Relaxed structures: Fm-3m Li2Te(110) on F-43m YNiSb(110)

1 cell of Li2Te(110) on 1 of YNiSb(110), with [1-10] along [1-10]; the film is strained by −2.6% and −2.6% in the plane and +1.5% along its normal. The learned potential PET-MAD placed the film on the substrate, for up to three pairs of terminations. DFT then relaxed up to 6 Å on each side of the interface, with the rest of the substrate held and the rest of the film rigid, and the same atoms of each slab alone.

The interface (16 Li, 10 Ni, 10 Sb, 8 Te and 10 Y atoms), relaxed in r2SCAN+rVV10:
54
Lattice="4.4633 0 0 0 6.312 0 0 0 51.84" pbc="T T F"
Sb 2.232 0.065 6.515
Y 2.229 3.201 6.575
Ni 4.46 1.512 6.766
Sb 4.461 3.168 8.801
Ni 2.231 4.711 8.818
Y 0.001 6.306 8.824
Sb 2.232 0 11.05
Ni 0 1.578 11.05
Y 2.232 3.156 11.05
Y 0 0 13.282
Sb 0 3.156 13.282
Ni 2.232 4.734 13.282
Sb 2.232 0 15.514
Ni 0 1.578 15.514
Y 2.232 3.156 15.514
Y 0 0 17.745
Sb 0 3.156 17.745
Ni 2.232 4.734 17.745
Sb 2.232 0 19.977
Ni 0 1.578 19.977
Y 2.232 3.156 19.977
Sb 0 3.152 22.208
Ni 2.231 4.736 22.21
Y 0 6.304 22.197
Sb 2.231 0.005 24.427
Ni 0 1.542 24.407
Y 2.231 3.166 24.461
Y 0 0.013 26.591
Ni 2.231 4.733 26.602
Sb 0 3.155 26.705
Te 2.23 6.204 28.97
Li 4.46 1.684 29.149
Li 4.462 4.488 29.112
Li 2.229 1.442 31.388
Li 2.229 4.683 31.36
Te 4.46 3.062 31.461
Li 4.458 1.502 33.737
Li 4.462 4.614 33.74
Te 2.228 6.214 33.738
Li 2.23 1.458 36.066
Te 4.46 3.058 36.064
Li 2.226 4.658 36.063
Li 4.458 1.502 38.389
Li 4.462 4.614 38.392
Te 2.228 6.214 38.39
Li 2.23 1.458 40.718
Te 4.46 3.058 40.716
Li 2.226 4.658 40.715
Li 4.459 1.534 43.044
Li 0.001 4.582 43.044
Te 2.23 6.214 43.041
Li 2.236 1.622 45.183
Li 2.235 4.493 45.18
Te 0.004 3.058 45.379

The strained slab of Fm-3m Li2Te(110) alone (16 Li and 8 Te atoms), relaxed in r2SCAN+rVV10:
24
Lattice="4.4633 0 0 0 6.312 0 0 0 30.24" pbc="T T F"
Te 2.235 6.231 6.968
Li 0.003 1.356 7.175
Li 0.004 4.792 7.171
Li 2.233 1.445 9.301
Te 4.46 3.076 9.31
Li 2.227 4.713 9.302
Li 4.453 1.518 11.63
Li 4.457 4.63 11.633
Te 2.223 6.23 11.631
Li 2.225 1.474 13.959
Te 4.455 3.074 13.957
Li 2.221 4.674 13.956
Li 4.453 1.518 16.283
Li 4.457 4.63 16.285
Te 2.223 6.23 16.284
Li 2.225 1.474 18.611
Te 4.455 3.074 18.61
Li 2.221 4.674 18.609
Li 4.455 1.55 20.937
Li 4.459 4.598 20.938
Te 2.226 6.23 20.935
Li 2.232 1.638 23.076
Li 2.23 4.509 23.073
Te 0 3.074 23.272
